Relaxed structures from a DFT study of vanadium on Mo's site beside an adatom of H in free-standing monolayer 2H-MoS2

They can include metastable forms and reference structures, such as a clean host or a free molecule. Learned potentials proposed many of the starting structures, and made any amorphous part.

A slab (HMo35S72V, charge +2, net moment 2 μB), relaxed in r2SCAN+rVV10:
109
Lattice="19.0338 0 0 -9.5169 16.4837 0 0 0 19" pbc="T T F"
S 3.179 1.834 7.334
S 6.347 1.829 7.328
S 9.514 1.832 7.327
S 12.686 1.833 7.336
S 15.853 1.832 7.338
S -1.583 4.578 7.333
S 1.589 4.576 7.333
S 4.759 4.581 7.328
S 7.933 4.579 7.325
S 11.101 4.576 7.327
S 14.269 4.58 7.329
S -3.173 7.322 7.327
S -0.001 7.327 7.327
S 3.175 7.328 7.326
S 6.344 7.322 7.327
S 9.514 7.324 7.327
S 12.69 7.325 7.325
S -4.761 10.073 7.327
S -1.583 10.074 7.325
S 1.588 10.072 7.327
S 4.757 10.07 7.33
S 7.931 10.068 7.336
S 11.102 10.065 7.329
S -6.344 12.823 7.335
S -3.171 12.818 7.326
S 0 12.822 7.327
S 3.177 12.822 7.335
S 6.341 12.806 7.336
S 9.514 12.811 7.337
S -4.759 15.57 7.333
S -1.583 15.568 7.326
S 1.583 15.567 7.33
S 4.744 15.57 7.336
S 0.006 1.803 7.369
S -7.952 15.587 7.369
S 7.972 15.591 7.451
V 0.075 0.041 8.906
Mo 3.178 0.006 8.894
Mo 9.516 0.001 8.885
Mo 12.676 0.001 8.895
Mo 15.796 0.023 8.908
Mo 1.595 2.749 8.893
Mo 4.764 2.75 8.886
Mo 7.929 2.749 8.883
Mo 11.096 2.746 8.886
Mo -1.588 2.755 8.893
Mo 14.274 2.755 8.893
Mo 0.004 5.498 8.886
Mo 3.174 5.5 8.885
Mo 6.347 5.491 8.883
Mo 9.517 5.494 8.883
Mo 12.684 5.498 8.884
Mo 15.856 5.491 8.885
Mo -4.757 8.242 8.882
Mo -1.587 8.244 8.882
Mo 1.587 8.239 8.883
Mo 4.759 8.24 8.885
Mo 7.927 8.234 8.886
Mo 11.104 8.234 8.884
Mo -3.17 10.986 8.882
Mo 0.002 10.99 8.882
Mo 3.171 10.986 8.887
Mo 6.339 10.976 8.895
Mo 9.523 10.983 8.893
Mo 12.685 10.984 8.885
Mo -7.928 13.73 8.893
Mo -4.753 13.737 8.886
Mo -1.588 13.736 8.883
Mo 1.584 13.735 8.887
Mo 4.763 13.738 8.896
Mo 7.922 13.667 8.908
Mo -3.166 16.482 8.885
S 7.973 15.591 10.32
S 0.01 1.822 10.427
S 3.187 1.839 10.448
S 6.35 1.83 10.44
S 9.511 1.833 10.442
S 12.678 1.839 10.446
S -1.584 4.586 10.442
S 1.591 4.585 10.441
S 4.76 4.583 10.44
S 7.933 4.579 10.441
S 11.099 4.579 10.441
S 14.267 4.59 10.444
S -3.173 7.326 10.438
S -0.002 7.331 10.44
S 3.173 7.328 10.442
S 6.344 7.319 10.442
S 9.516 7.321 10.441
S 12.691 7.326 10.44
S -4.758 10.072 10.438
S -1.584 10.074 10.438
S 1.584 10.07 10.44
S 4.75 10.063 10.446
S 7.932 10.058 10.446
S 11.109 10.059 10.444
S -6.337 12.818 10.441
S -3.169 12.815 10.44
S -0.003 12.819 10.44
S 3.169 12.818 10.444
S -7.934 15.58 10.429
S -4.75 15.568 10.441
S -1.583 15.566 10.441
S 1.573 15.564 10.446
S 15.848 1.851 10.457
S 6.327 12.794 10.462
S 9.528 12.796 10.458
S 4.727 15.564 10.462
H 7.933 15.571 11.675

A slab (HMo35S72V, charge +2), relaxed in r2SCAN+rVV10:
109
Lattice="19.0338 0 0 -9.5169 16.4837 0 0 0 19" pbc="T T F"
S 3.174 1.831 7.339
S 6.346 1.831 7.332
S 9.516 1.831 7.327
S 12.684 1.831 7.334
S 15.851 1.835 7.334
S -1.585 4.574 7.337
S 1.588 4.582 7.334
S 4.76 4.579 7.333
S 7.93 4.578 7.329
S 11.1 4.578 7.327
S 14.271 4.579 7.329
S -3.173 7.325 7.328
S 0.001 7.328 7.329
S 3.173 7.327 7.33
S 6.344 7.324 7.329
S 9.515 7.324 7.328
S 12.687 7.325 7.327
S -4.759 10.072 7.329
S -1.585 10.073 7.328
S 1.588 10.074 7.328
S 4.758 10.069 7.33
S 7.929 10.068 7.336
S 11.102 10.069 7.331
S -6.347 12.822 7.337
S -3.17 12.819 7.329
S 0.003 12.82 7.327
S 3.174 12.82 7.333
S 6.342 12.808 7.336
S 9.515 12.808 7.336
S -4.754 15.566 7.334
S -1.584 15.566 7.328
S 1.583 15.568 7.328
S 4.748 15.57 7.335
S 0.011 1.799 7.373
S -7.952 15.591 7.373
S 7.969 15.589 7.449
V 0.061 0.035 8.899
Mo 6.35 0 8.884
Mo 9.516 -0.001 8.882
Mo 15.806 0.027 8.902
Mo 4.76 2.747 8.886
Mo 7.932 2.746 8.882
Mo 11.097 2.748 8.883
Mo 17.444 2.744 8.889
Mo 1.593 2.759 8.891
Mo 14.27 2.753 8.889
Mo 0.001 5.497 8.885
Mo 3.175 5.498 8.885
Mo 6.345 5.495 8.883
Mo 9.515 5.493 8.882
Mo 12.686 5.495 8.881
Mo 15.858 5.495 8.883
Mo -4.759 8.241 8.881
Mo -1.585 8.242 8.881
Mo 1.587 8.244 8.882
Mo 4.757 8.24 8.884
Mo 7.929 8.234 8.885
Mo 11.102 8.238 8.882
Mo -3.171 10.988 8.881
Mo 0.002 10.989 8.881
Mo 3.173 10.986 8.884
Mo 6.338 10.978 8.892
Mo 9.519 10.981 8.891
Mo 12.689 10.984 8.884
Mo -4.755 13.735 8.885
Mo -1.583 13.734 8.881
Mo 1.585 13.737 8.883
Mo 4.76 13.736 8.889
Mo 7.927 13.673 8.903
Mo 11.1 13.733 8.89
Mo -6.33 16.481 8.892
Mo 3.16 16.482 8.89
S 7.969 15.59 10.319
S 0.012 1.814 10.417
S 3.181 1.835 10.44
S 6.349 1.831 10.436
S 9.514 1.831 10.437
S 12.677 1.835 10.439
S -1.586 4.579 10.433
S 1.588 4.589 10.438
S 4.761 4.581 10.436
S 7.931 4.578 10.436
S 11.1 4.58 10.436
S 14.269 4.587 10.438
S -3.173 7.327 10.434
S 0 7.33 10.435
S 3.172 7.329 10.437
S 6.344 7.322 10.439
S 9.517 7.321 10.437
S 12.689 7.324 10.435
S -4.756 10.071 10.434
S -1.585 10.073 10.433
S 1.585 10.074 10.436
S 4.751 10.064 10.442
S 7.929 10.059 10.442
S 11.108 10.063 10.439
S -6.343 12.819 10.434
S -3.168 12.817 10.435
S 0.001 12.819 10.435
S 3.169 12.818 10.438
S -7.939 15.586 10.417
S -4.747 15.564 10.438
S -1.583 15.565 10.435
S 1.575 15.565 10.44
S 15.846 1.852 10.451
S 6.328 12.798 10.453
S 9.528 12.796 10.453
S 4.732 15.565 10.452
H 7.929 15.574 11.673

A slab (HMo35S72V), relaxed in r2SCAN+rVV10:
109
Lattice="19.0338 0 0 -9.5169 16.4837 0 0 0 19" pbc="T T F"
S 3.173 1.831 7.346
S 6.344 1.83 7.34
S 9.515 1.831 7.339
S 12.688 1.831 7.345
S 15.857 1.84 7.342
S -1.581 4.572 7.343
S 1.587 4.576 7.34
S 4.758 4.577 7.34
S 7.929 4.577 7.339
S 11.102 4.578 7.339
S 14.275 4.581 7.341
S -3.17 7.324 7.338
S 0.002 7.324 7.339
S 3.172 7.324 7.339
S 6.344 7.324 7.339
S 9.517 7.325 7.34
S 12.69 7.326 7.339
S -4.758 10.075 7.339
S -1.585 10.073 7.337
S 1.588 10.073 7.337
S 4.759 10.07 7.34
S 7.931 10.071 7.346
S 11.106 10.071 7.342
S -6.348 12.827 7.344
S -3.173 12.822 7.339
S 0.001 12.821 7.337
S 3.176 12.821 7.342
S 6.347 12.814 7.339
S 9.523 12.811 7.343
S -4.76 15.569 7.34
S -1.587 15.567 7.338
S 1.584 15.568 7.339
S 4.754 15.572 7.339
S 0.012 1.798 7.373
S -7.953 15.593 7.374
S 7.979 15.595 7.432
V 0.066 0.037 8.91
Mo 3.182 0.002 8.904
Mo 9.515 -0.001 8.895
Mo 15.814 0.031 8.907
Mo 4.761 2.748 8.898
Mo 7.93 2.746 8.895
Mo 11.1 2.748 8.896
Mo 17.445 2.744 8.902
Mo 1.593 2.754 8.903
Mo 14.272 2.755 8.901
Mo -3.17 5.495 8.896
Mo 0.004 5.494 8.897
Mo 3.172 5.495 8.896
Mo 6.344 5.493 8.895
Mo 9.516 5.493 8.895
Mo 12.688 5.496 8.895
Mo -4.756 8.242 8.894
Mo -1.584 8.242 8.893
Mo 1.587 8.242 8.894
Mo 4.758 8.239 8.895
Mo 7.93 8.237 8.897
Mo 11.104 8.239 8.896
Mo -6.342 10.99 8.897
Mo -3.171 10.989 8.894
Mo 0.002 10.989 8.893
Mo 3.173 10.987 8.895
Mo 6.339 10.984 8.901
Mo 9.522 10.981 8.902
Mo -4.756 13.738 8.898
Mo -1.585 13.736 8.894
Mo 1.585 13.737 8.895
Mo 4.763 13.738 8.898
Mo 7.935 13.679 8.907
Mo 11.099 13.734 8.903
Mo -3.171 16.482 8.896
Mo 3.166 16.48 8.9
S 7.983 15.597 10.31
S 0.014 1.814 10.438
S -1.584 10.073 10.449
S 1.586 10.073 10.45
S 0 12.819 10.45
S 3.171 12.819 10.449
S -7.938 15.587 10.439
S 3.18 1.835 10.458
S 6.347 1.83 10.452
S 9.514 1.831 10.451
S 12.682 1.834 10.454
S 15.853 1.853 10.464
S -1.582 4.578 10.453
S 1.588 4.583 10.457
S 4.759 4.58 10.453
S 7.93 4.577 10.451
S 11.102 4.58 10.451
S 14.274 4.588 10.453
S -3.17 7.327 10.45
S 0.001 7.327 10.45
S 3.171 7.325 10.451
S 6.343 7.323 10.452
S 9.518 7.323 10.452
S 12.691 7.326 10.45
S -4.755 10.074 10.451
S 4.753 10.066 10.453
S 7.93 10.064 10.455
S 11.111 10.066 10.454
S -6.342 12.823 10.454
S -3.17 12.82 10.451
S 6.335 12.806 10.463
S 9.531 12.801 10.465
S -4.752 15.566 10.457
S -1.586 15.566 10.451
S 1.578 15.566 10.453
S 4.742 15.566 10.463
H 7.923 15.563 11.663

A slab (HMo35S72V), relaxed in r2SCAN+rVV10:
109
Lattice="19.0338 0 0 -9.5169 16.4837 0 0 0 19" pbc="T T F"
S 3.169 1.82 7.837
S 6.34 1.83 7.815
S 9.516 1.831 7.803
S 12.693 1.83 7.804
S 15.868 1.827 7.817
S -1.582 4.567 7.81
S 1.584 4.563 7.817
S 4.757 4.573 7.813
S 7.93 4.577 7.804
S 11.104 4.578 7.801
S 14.278 4.576 7.804
S -3.172 7.323 7.802
S 0 7.32 7.804
S 3.172 7.322 7.805
S 6.345 7.326 7.805
S 9.517 7.327 7.804
S 12.689 7.326 7.803
S -4.762 10.077 7.808
S -1.589 10.075 7.803
S 1.586 10.073 7.801
S 4.762 10.075 7.805
S 7.934 10.077 7.813
S 11.102 10.077 7.816
S -6.362 12.833 7.833
S -3.185 12.827 7.816
S -0.003 12.822 7.803
S 3.177 12.823 7.805
S 6.357 12.83 7.817
S 9.525 12.829 7.837
S -4.778 15.576 7.833
S -1.591 15.569 7.808
S 1.588 15.568 7.802
S 4.77 15.57 7.811
S 0 1.775 7.87
S -7.971 15.59 7.918
S 7.979 15.596 7.87
Mo 3.185 0.017 9.417
Mo 6.349 0 9.374
Mo 9.519 0 9.359
Mo 12.69 -0.001 9.361
Mo 15.857 0.006 9.38
V 19.025 0.005 9.409
Mo 1.593 2.743 9.388
Mo 4.762 2.75 9.38
Mo 7.933 2.747 9.362
Mo 11.104 2.746 9.357
Mo 14.274 2.747 9.364
Mo 17.44 2.747 9.38
Mo -3.171 5.494 9.36
Mo -0.001 5.492 9.366
Mo 3.171 5.494 9.366
Mo 6.346 5.495 9.362
Mo 9.518 5.494 9.358
Mo 12.69 5.494 9.357
Mo -4.757 8.24 9.359
Mo -1.586 8.241 9.357
Mo 1.586 8.241 9.358
Mo 4.758 8.242 9.359
Mo 7.931 8.24 9.362
Mo 11.104 8.239 9.363
Mo -6.343 10.984 9.374
Mo -3.173 10.989 9.363
Mo -0.001 10.989 9.357
Mo 3.172 10.989 9.358
Mo 6.344 10.99 9.366
Mo 9.516 10.985 9.38
Mo -4.763 13.739 9.383
Mo -1.587 13.737 9.363
Mo 1.586 13.736 9.357
Mo 4.76 13.738 9.366
Mo 7.937 13.732 9.389
Mo 11.093 13.716 9.417
S -0.007 1.839 10.922
S 6.357 1.835 10.927
S 9.521 1.831 10.915
S 12.686 1.831 10.916
S 15.85 1.837 10.933
S -1.59 4.586 10.925
S 1.585 4.587 10.929
S 4.763 4.589 10.924
S 7.934 4.58 10.916
S 11.104 4.578 10.913
S 14.274 4.581 10.916
S -3.171 7.326 10.914
S -0.001 7.329 10.915
S 3.171 7.329 10.916
S 6.344 7.326 10.916
S 9.517 7.322 10.916
S 12.691 7.322 10.915
S -4.752 10.064 10.921
S -1.584 10.072 10.914
S 1.585 10.073 10.912
S 4.755 10.072 10.916
S 7.924 10.064 10.924
S 11.106 10.06 10.927
S -6.33 12.794 10.947
S -3.166 12.817 10.924
S 0.002 12.819 10.914
S 3.169 12.819 10.915
S 6.337 12.817 10.929
S -4.729 15.568 10.947
S -1.576 15.566 10.92
S 1.587 15.566 10.914
S 4.75 15.567 10.925
S 7.921 15.57 10.922
S 3.185 1.856 10.954
S 9.501 12.797 10.955
S -7.814 15.501 11.056
H -9.051 16.22 11.199

A slab (HMo35S72V, charge +1, net moment 1 μB), relaxed in r2SCAN+rVV10:
109
Lattice="19.0338 0 0 -9.5169 16.4837 0 0 0 19" pbc="T T F"
S 3.175 1.831 7.339
S 6.347 1.831 7.333
S 9.516 1.831 7.332
S 12.684 1.831 7.34
S 15.851 1.837 7.338
S -1.585 4.578 7.338
S 1.588 4.585 7.335
S 4.76 4.579 7.333
S 7.93 4.578 7.331
S 11.101 4.578 7.332
S 14.271 4.581 7.334
S -3.172 7.326 7.331
S 0.001 7.329 7.331
S 3.173 7.328 7.331
S 6.345 7.324 7.331
S 9.516 7.323 7.331
S 12.688 7.325 7.331
S -4.758 10.072 7.331
S -1.584 10.073 7.331
S 1.588 10.074 7.332
S 4.757 10.069 7.334
S 7.929 10.068 7.34
S 11.104 10.067 7.334
S -6.345 12.821 7.339
S -3.168 12.818 7.332
S 0.003 12.82 7.332
S 3.174 12.82 7.338
S 6.342 12.808 7.339
S 9.517 12.807 7.338
S -4.751 15.565 7.335
S -1.583 15.566 7.332
S 1.582 15.568 7.335
S 4.746 15.569 7.339
S 0.01 1.803 7.374
S -7.948 15.589 7.373
S 7.967 15.588 7.447
V 0.063 0.032 8.9
Mo 6.35 0 8.888
Mo 9.515 -0.001 8.889
Mo 15.804 0.029 8.906
Mo 4.76 2.747 8.889
Mo 7.932 2.747 8.887
Mo 11.097 2.748 8.891
Mo 17.445 2.748 8.893
Mo 1.591 2.762 8.893
Mo 14.27 2.754 8.896
Mo 0.002 5.498 8.888
Mo 3.176 5.499 8.887
Mo 6.345 5.494 8.887
Mo 9.516 5.493 8.887
Mo 12.686 5.496 8.888
Mo 15.858 5.497 8.889
Mo -4.758 8.241 8.887
Mo -1.585 8.243 8.886
Mo 1.586 8.244 8.887
Mo 4.758 8.239 8.888
Mo 7.93 8.235 8.89
Mo 11.103 8.237 8.888
Mo -6.343 10.984 8.889
Mo -3.171 10.988 8.886
Mo 0.002 10.989 8.887
Mo 3.173 10.986 8.89
Mo 6.337 10.978 8.896
Mo 9.521 10.979 8.895
Mo -4.753 13.734 8.889
Mo -1.583 13.734 8.888
Mo 1.584 13.736 8.891
Mo 4.76 13.735 8.896
Mo 7.929 13.672 8.906
Mo 11.101 13.732 8.893
Mo -6.327 16.481 8.894
Mo 3.16 16.482 8.897
S 7.969 15.589 10.314
S 0.013 1.818 10.42
S 3.18 1.835 10.444
S 6.348 1.831 10.442
S 9.513 1.832 10.445
S 12.677 1.837 10.448
S -1.585 4.583 10.441
S 1.59 4.59 10.444
S 4.761 4.581 10.442
S 7.93 4.578 10.443
S 11.1 4.58 10.444
S 14.27 4.589 10.446
S -3.172 7.328 10.442
S 0 7.331 10.442
S 3.172 7.328 10.443
S 6.344 7.321 10.445
S 9.517 7.321 10.444
S 12.689 7.325 10.443
S -4.756 10.071 10.443
S -1.585 10.073 10.442
S 1.585 10.073 10.444
S 4.752 10.063 10.449
S 7.93 10.059 10.448
S 11.11 10.062 10.446
S -6.341 12.818 10.441
S -3.167 12.817 10.443
S 0 12.818 10.444
S 3.168 12.817 10.446
S -7.934 15.584 10.421
S -4.746 15.563 10.444
S -1.584 15.565 10.444
S 1.575 15.566 10.449
S 15.848 1.853 10.457
S 6.33 12.798 10.459
S 9.53 12.796 10.458
S 4.732 15.564 10.459
H 7.931 15.574 11.669

A slab (HMo35S72V, charge +1, net moment 1 μB), relaxed in r2SCAN+rVV10:
109
Lattice="19.0338 0 0 -9.5169 16.4837 0 0 0 19" pbc="T T F"
S 3.172 1.82 7.822
S 6.342 1.83 7.799
S 9.515 1.831 7.786
S 12.692 1.832 7.787
S 15.871 1.826 7.803
S -1.581 4.573 7.795
S 1.588 4.563 7.801
S 4.758 4.572 7.796
S 7.931 4.578 7.787
S 11.105 4.578 7.784
S 14.276 4.576 7.788
S -3.171 7.325 7.786
S 0 7.322 7.788
S 3.174 7.323 7.787
S 6.347 7.325 7.787
S 9.517 7.326 7.787
S 12.689 7.328 7.786
S -4.763 10.077 7.792
S -1.59 10.077 7.786
S 1.587 10.073 7.785
S 4.762 10.074 7.787
S 7.936 10.077 7.796
S 11.103 10.076 7.8
S -6.361 12.833 7.821
S -3.184 12.827 7.801
S -0.005 12.822 7.786
S 3.176 12.822 7.788
S 6.359 12.826 7.801
S 9.527 12.826 7.822
S -4.777 15.576 7.821
S -1.591 15.57 7.791
S 1.587 15.567 7.786
S 4.766 15.566 7.795
S 0 1.773 7.859
S -7.966 15.588 7.911
S 7.981 15.597 7.859
Mo 9.52 -0.002 9.342
Mo 12.689 0.003 9.342
Mo 11.101 2.745 9.339
Mo 14.279 2.745 9.346
Mo 7.934 2.751 9.345
Mo 0.005 5.492 9.348
Mo 3.174 5.498 9.349
Mo 6.345 5.494 9.344
Mo 9.52 5.492 9.34
Mo 12.69 5.497 9.34
Mo 15.858 5.493 9.343
Mo -4.756 8.239 9.342
Mo -1.586 8.245 9.34
Mo 1.585 8.24 9.34
Mo 4.761 8.24 9.341
Mo 7.932 8.241 9.344
Mo 11.102 8.237 9.346
Mo -3.175 10.988 9.347
Mo 0.001 10.988 9.34
Mo 3.173 10.991 9.34
Mo 6.342 10.986 9.348
Mo -1.586 13.739 9.347
Mo 1.583 13.734 9.34
Mo 4.763 13.734 9.348
Mo 3.188 0.023 9.405
Mo 6.349 0 9.358
Mo 15.849 -0.001 9.362
Mo 1.592 2.742 9.372
Mo 4.766 2.748 9.364
Mo -1.591 2.758 9.362
Mo -6.343 10.985 9.359
Mo 9.52 10.982 9.364
Mo -4.761 13.738 9.369
Mo 7.938 13.734 9.372
Mo 11.09 13.712 9.405
V -9.514 16.482 9.396
S -0.007 1.838 10.901
S 6.36 1.836 10.91
S 9.52 1.831 10.897
S 12.685 1.833 10.896
S 15.853 1.836 10.91
S 3.188 1.86 10.939
S -1.589 4.592 10.905
S 1.589 4.588 10.91
S 4.764 4.59 10.906
S 7.935 4.582 10.898
S 11.105 4.577 10.894
S 14.272 4.581 10.897
S -3.17 7.327 10.895
S 0 7.33 10.897
S 3.173 7.331 10.898
S 6.346 7.325 10.898
S 9.516 7.32 10.898
S 12.691 7.323 10.897
S -4.752 10.063 10.904
S -1.583 10.073 10.897
S 1.587 10.073 10.894
S 4.754 10.07 10.898
S 7.924 10.063 10.906
S 11.107 10.057 10.911
S -6.329 12.792 10.931
S -3.164 12.816 10.908
S 0.001 12.818 10.897
S 3.169 12.818 10.896
S 6.338 12.814 10.91
S 9.5 12.793 10.939
S -4.725 15.568 10.931
S -1.574 15.567 10.904
S 1.586 15.566 10.895
S 4.746 15.563 10.904
S 7.922 15.57 10.9
S -7.801 15.494 11.053
H -9.026 16.209 11.216

A slab (HMo35S72V, charge +1, net moment 1 μB), relaxed in HSE06:
109
Lattice="18.902 0 0 -9.451 16.3696 0 0 0 19" pbc="T T F"
S 3.159 1.82 7.348
S 6.303 1.819 7.345
S 9.448 1.82 7.344
S 4.728 4.548 7.344
S 7.876 4.547 7.342
S 11.024 4.546 7.344
S 14.172 4.55 7.342
S -1.571 4.56 7.342
S 1.583 4.55 7.345
S -3.151 7.277 7.343
S 0.002 7.279 7.341
S 3.152 7.277 7.341
S 6.301 7.273 7.343
S 9.45 7.273 7.342
S 12.6 7.276 7.341
S -4.727 10.006 7.342
S -1.575 10.006 7.342
S 1.576 10.005 7.343
S 4.724 9.998 7.345
S 11.028 9.998 7.346
S -3.152 12.734 7.345
S 0 12.734 7.344
S 9.455 12.716 7.349
S -4.725 15.462 7.35
S -1.576 15.461 7.345
S 1.569 15.462 7.35
S 4.703 15.455 7.35
S 0.013 1.798 7.392
S 12.597 1.821 7.352
S 15.748 1.819 7.356
S 7.875 9.998 7.351
S -6.307 12.737 7.353
S 3.152 12.731 7.353
S 6.301 12.717 7.351
S -7.889 15.48 7.376
S 7.912 15.483 7.468
V 0.104 0.01 8.913
Mo 3.162 0.01 8.903
Mo 6.303 0.001 8.895
Mo 9.447 0.002 8.895
Mo 12.59 0 8.905
Mo 15.675 0.011 8.912
Mo 1.589 2.737 8.9
Mo 4.731 2.73 8.896
Mo 7.876 2.73 8.893
Mo 11.02 2.729 8.895
Mo 14.174 2.738 8.899
Mo -1.567 2.759 8.897
Mo 0.005 5.462 8.893
Mo 3.155 5.463 8.892
Mo 6.302 5.456 8.892
Mo 9.45 5.456 8.891
Mo 12.6 5.459 8.891
Mo 15.747 5.457 8.892
Mo -4.727 8.186 8.89
Mo -1.574 8.187 8.89
Mo 1.577 8.185 8.891
Mo 4.725 8.181 8.892
Mo 7.876 8.178 8.894
Mo 11.026 8.179 8.892
Mo -6.301 10.911 8.894
Mo -3.151 10.913 8.891
Mo 0 10.914 8.891
Mo 3.151 10.908 8.895
Mo 6.292 10.901 8.901
Mo 9.458 10.9 8.901
Mo -4.724 13.643 8.896
Mo -1.575 13.642 8.893
Mo 1.572 13.641 8.896
Mo 4.729 13.639 8.904
Mo 7.88 13.572 8.914
Mo 11.015 13.637 8.904
S 7.919 15.475 10.31
S 0.014 1.817 10.416
S 6.305 1.821 10.443
S 9.446 1.821 10.444
S 12.591 1.829 10.447
S 15.744 1.837 10.447
S 7.876 4.548 10.441
S -1.572 4.566 10.445
S 1.584 4.559 10.444
S 4.729 4.552 10.442
S 11.023 4.55 10.441
S 14.17 4.559 10.445
S -3.151 7.279 10.437
S 0.001 7.281 10.44
S 3.151 7.277 10.442
S 6.3 7.271 10.442
S 9.451 7.271 10.442
S 12.602 7.276 10.44
S -4.724 10.003 10.441
S -1.575 10.004 10.439
S 1.573 10.002 10.441
S 4.718 9.991 10.447
S 7.875 9.988 10.445
S 11.034 9.991 10.444
S -6.299 12.731 10.443
S -3.149 12.73 10.441
S -0.003 12.73 10.443
S 3.145 12.726 10.444
S -7.872 15.474 10.441
S -4.717 15.46 10.446
S -1.576 15.46 10.444
S 1.56 15.459 10.447
S 3.165 1.826 10.452
S 6.288 12.703 10.46
S 9.468 12.7 10.462
S 4.689 15.449 10.465
H 7.871 15.475 11.659

A slab (HMo35S72V), relaxed in HSE06:
109
Lattice="18.902 0 0 -9.451 16.3696 0 0 0 19" pbc="T T F"
S 6.3 1.818 7.349
S 9.45 1.819 7.348
S 1.575 4.544 7.35
S 4.725 4.546 7.35
S 7.875 4.546 7.348
S 11.026 4.547 7.348
S -3.148 7.274 7.347
S 0.001 7.273 7.348
S 3.15 7.273 7.348
S 6.301 7.274 7.349
S 9.451 7.275 7.349
S 12.602 7.276 7.348
S -4.726 10.006 7.348
S -1.574 10.004 7.346
S 1.577 10.004 7.346
S 4.726 10.001 7.349
S -3.151 12.734 7.348
S 0.002 12.733 7.346
S -1.576 15.46 7.348
S 1.574 15.462 7.349
S 0.012 1.783 7.386
S 3.151 1.819 7.356
S 12.6 1.819 7.355
S 15.746 1.829 7.353
S -1.571 4.539 7.353
S 14.176 4.551 7.351
S 7.876 10.002 7.356
S 11.029 10.002 7.352
S -6.305 12.74 7.355
S 3.156 12.735 7.352
S 6.305 12.727 7.351
S 9.457 12.722 7.355
S -7.9 15.487 7.386
S -4.727 15.461 7.35
S 4.723 15.466 7.35
S 7.93 15.491 7.447
V 0.068 0.038 8.914
Mo 3.161 0.002 8.906
Mo 6.302 -0.001 8.897
Mo 9.449 0 8.896
Mo 15.706 0.033 8.911
Mo 1.582 2.735 8.906
Mo 4.729 2.73 8.9
Mo 7.876 2.727 8.896
Mo 11.023 2.729 8.898
Mo 14.173 2.738 8.903
Mo 17.322 2.724 8.906
Mo -3.148 5.458 8.898
Mo 0.003 5.456 8.898
Mo 3.15 5.457 8.897
Mo 6.3 5.456 8.896
Mo 9.45 5.456 8.896
Mo 12.6 5.459 8.896
Mo -4.723 8.186 8.895
Mo -1.574 8.185 8.894
Mo 1.576 8.186 8.895
Mo 4.725 8.183 8.896
Mo 7.875 8.181 8.898
Mo 11.028 8.183 8.897
Mo -6.299 10.914 8.899
Mo -3.149 10.914 8.895
Mo 0.002 10.914 8.893
Mo 3.152 10.912 8.896
Mo 6.295 10.909 8.903
Mo 9.457 10.905 8.905
Mo -4.723 13.644 8.899
Mo -1.574 13.641 8.895
Mo 1.575 13.643 8.896
Mo 4.732 13.645 8.901
Mo 7.882 13.585 8.912
Mo 11.021 13.639 8.907
Mo 3.144 16.367 8.902
S 7.93 15.491 10.307
S 0.015 1.802 10.432
S 6.303 1.818 10.446
S 9.448 1.819 10.444
S 12.593 1.822 10.447
S -1.571 4.548 10.447
S 4.726 4.548 10.445
S 7.875 4.546 10.443
S 11.025 4.549 10.444
S 14.174 4.558 10.447
S -3.148 7.277 10.443
S 0.001 7.277 10.443
S 3.149 7.275 10.444
S 6.299 7.272 10.445
S 9.452 7.273 10.445
S 12.604 7.277 10.444
S -4.722 10.005 10.444
S -1.573 10.004 10.441
S 1.575 10.004 10.442
S 4.72 9.997 10.446
S 7.874 9.994 10.448
S 11.034 9.996 10.448
S -6.297 12.735 10.448
S -3.147 12.731 10.444
S 0.001 12.731 10.442
S 3.15 12.731 10.442
S -7.882 15.481 10.433
S -1.575 15.459 10.444
S 1.567 15.459 10.446
S 3.158 1.823 10.452
S 15.741 1.844 10.46
S 1.577 4.553 10.45
S 6.291 12.717 10.458
S 9.467 12.711 10.461
S -4.719 15.459 10.451
S 4.708 15.46 10.458
H 7.87 15.457 11.654
